Relaxed structures from a DFT study of gaseous HfF(NMe2)2; name: bis(dimethylamido)fluorohafnium

They can include metastable forms and fragments. An ion may have rearranged or come apart. Learned potentials proposed many of the starting structures.

The neutral form of HfF(NMe2)2 (4 C, 1 F, 12 H, 1 Hf and 2 N atoms, doublet), relaxed in ωB97X-D3(BJ):
20
pbc="F F F"
Hf -0.738 -0.445 0.654
F -2.08 -1.229 1.809
C 0.892 2.243 0.348
N -0.103 1.443 1.03
C -0.716 2.14 2.15
H 0.457 3.173 -0.066
H 1.718 2.534 1.026
H 1.336 1.684 -0.491
H -1.468 1.5 2.644
H 0.031 2.421 2.916
H -1.232 3.063 1.826
C -0.586 -2.857 -1.104
N -0.029 -1.528 -0.905
C 0.977 -1.189 -1.889
H -1.351 -3.079 -0.339
H -1.072 -2.955 -2.093
H 0.19 -3.642 -1.03
H 0.566 -1.204 -2.917
H 1.377 -0.179 -1.708
H 1.831 -1.894 -1.861

The cation of HfF(NMe2)2 (4 C, 1 F, 12 H, 1 Hf and 2 N atoms, charge +1, singlet), relaxed in ωB97X-D3(BJ):
20
pbc="F F F"
Hf -0.306 -0.647 0.976
F -1.943 -1.202 1.761
C 0.95 2.143 0.324
N 0.042 1.286 1.082
C -0.797 2.033 2.032
H 0.384 2.868 -0.284
H 1.611 2.701 1.007
H 1.581 1.546 -0.351
H -1.479 1.355 2.574
H -0.171 2.554 2.775
H -1.415 2.778 1.505
C -0.667 -2.706 -1.047
N 0.113 -1.495 -0.75
C 1.004 -1.108 -1.841
H -1.34 -2.959 -0.208
H -1.292 -2.559 -1.942
H 0.001 -3.565 -1.218
H 0.427 -0.888 -2.754
H 1.584 -0.212 -1.576
H 1.713 -1.923 -2.065

The anion of HfF(NMe2)2 (4 C, 1 F, 12 H, 1 Hf and 2 N atoms, charge -1, singlet), relaxed in ωB97X-D3(BJ):
20
pbc="F F F"
Hf -0.851 -0.643 0.85
F -2.072 -1.561 2.076
C -0.083 1.972 2.419
N -0.21 1.307 1.149
C 0.146 2.155 0.038
H 0.957 2.316 2.615
H -0.742 2.867 2.494
H -0.354 1.288 3.241
H -0.018 1.629 -0.919
H -0.467 3.082 0
H 1.214 2.471 0.073
C -0.683 -2.598 -1.609
N -0.079 -1.528 -0.858
C 1.184 -1.104 -1.413
H -1.649 -2.886 -1.161
H -0.888 -2.312 -2.664
H -0.041 -3.508 -1.636
H 1.074 -0.684 -2.439
H 1.644 -0.326 -0.779
H 1.918 -1.936 -1.479
